Relaxed structures: I4/mmm SnF4(001) on Pm-3m KZnF3(100)

1 cell of SnF4(001) on 1 of KZnF3(100), with [010] along [010]; the film is strained by −0.8% and −0.8% in the plane and +0.2% along its normal. The learned potential PET-MAD placed the film on the substrate, for up to three pairs of terminations. DFT then relaxed up to 6 Å on each side of the interface, with the rest of the substrate held and the rest of the film rigid, and the same atoms of each slab alone.

The interface (35 F, 5 K, 5 Sn and 5 Zn atoms), relaxed in r2SCAN+rVV10:
50
Lattice="4.0344 0 0 0 4.0344 0 0 0 53.76" pbc="T T F"
F 2.012 2.016 7.157
K 4.032 4.032 7.326
F 2.014 0 9.194
Zn 2.014 2.017 9.151
F 4.032 2.014 9.194
F 2.016 2.016 11.18
K 4.033 4.03 11.216
F 2.017 0 13.196
F 0 2.017 13.196
Zn 2.017 2.017 13.196
K 0 0 15.213
F 2.017 2.017 15.213
F 2.017 0 17.23
F 0 2.017 17.23
Zn 2.017 2.017 17.23
K 0 0 19.247
F 2.017 2.017 19.247
F 2.021 0 21.255
F 0.004 2.017 21.255
Zn 2.022 2.017 21.255
F 2.026 2.017 23.259
K 0.009 4.034 23.335
Zn 2.029 2.017 25.246
F 0.013 2.017 25.303
F 2.029 4.034 25.303
F 2.051 2.017 27.463
F 0.038 2.016 29.3
Sn 2.055 2.017 29.343
F 2.058 4.034 29.299
F 2.058 2.018 31.233
F 0.043 0 31.27
Sn 0.043 0 33.166
F 2.06 0 33.167
F 0.042 2.017 33.166
F 2.06 2.017 35.076
F 0.043 4.034 35.068
F 2.06 0 36.978
F 0.043 2.017 36.979
Sn 2.06 2.017 36.978
F 0.043 0 38.888
F 2.06 2.017 38.881
Sn 0.043 0 40.791
F 2.06 0 40.791
F 0.042 2.017 40.79
F 0.042 0.001 42.684
F 2.056 2.02 42.812
F 0.039 2.015 44.722
Sn 2.057 2.015 44.705
F 2.061 4.033 44.721
F 2.048 2.019 46.583

The strained slab of I4/mmm SnF4(001) alone (20 F and 5 Sn atoms), relaxed in r2SCAN+rVV10:
25
Lattice="4.0344 0 0 0 4.0344 0 0 0 33.6" pbc="T T F"
F 2.065 2.017 7.241
F 0.049 2.017 9.093
Sn 2.066 2.017 9.114
F 2.067 4.034 9.093
F 2.067 2.017 11.005
F 0.051 0 11.096
Sn 0.053 0.001 12.988
F 2.07 0.001 12.989
F 0.053 2.018 12.988
F 0.053 0 14.89
F 2.071 2.018 14.898
F 2.07 0.001 16.8
F 0.053 2.018 16.801
Sn 2.071 2.018 16.8
F 0.053 0.001 18.71
F 2.07 2.018 18.703
Sn 0.053 0.001 20.613
F 2.07 0.001 20.613
F 0.053 2.018 20.612
F 0.052 0.001 22.506
F 2.066 2.021 22.634
F 0.049 2.016 24.544
Sn 2.067 2.015 24.527
F 2.071 4.034 24.543
F 2.059 2.019 26.405

The interface (35 F, 5 K, 5 Sn and 5 Zn atoms), relaxed in r2SCAN+rVV10:
50
Lattice="4.0344 0 0 0 4.0344 0 0 0 53.76" pbc="T T F"
F 4.028 2.02 6.923
F 2.008 4.033 6.92
Zn 2.01 2.018 6.988
K 4.029 4.034 8.907
F 2.013 2.017 8.975
F 2.013 0.002 10.986
Zn 2.013 2.019 10.989
F 4.03 2.017 10.985
K 0 0 13
F 2.017 2.017 13
F 2.017 0 15.017
F 0 2.017 15.017
Zn 2.017 2.017 15.017
K 0 0 17.034
F 2.017 2.017 17.034
F 2.017 0 19.052
F 0 2.017 19.052
Zn 2.017 2.017 19.052
F 2.019 2.016 21.061
K 0.002 4.033 21.054
F 0.003 2.015 23.035
F 2.021 4.032 23.035
Zn 2.02 2.015 23.102
K 0.004 4.031 24.941
F 2.021 2.014 25.077
F 0.002 4.016 27.667
F 0.003 1.999 29.497
Sn 0.003 4.016 29.549
F 2.02 4.015 29.498
F 0.004 4.016 31.436
F 2.022 1.998 31.472
F 0.005 1.998 33.372
Sn 2.022 1.998 33.371
F 2.021 4.015 33.371
F 2.022 1.998 35.273
F 0.005 4.015 35.281
F 0.004 1.998 37.183
Sn 0.005 4.015 37.183
F 2.022 4.015 37.184
F 2.022 1.998 39.093
F 0.004 4.015 39.086
F 0.005 1.998 40.996
Sn 2.022 1.998 40.996
F 2.021 4.015 40.995
F 2.021 1.999 42.889
F 0 4.018 43.017
F 0.006 1.997 44.926
Sn 0.001 4.013 44.91
F 2.018 4.014 44.927
F 4.027 4.017 46.788
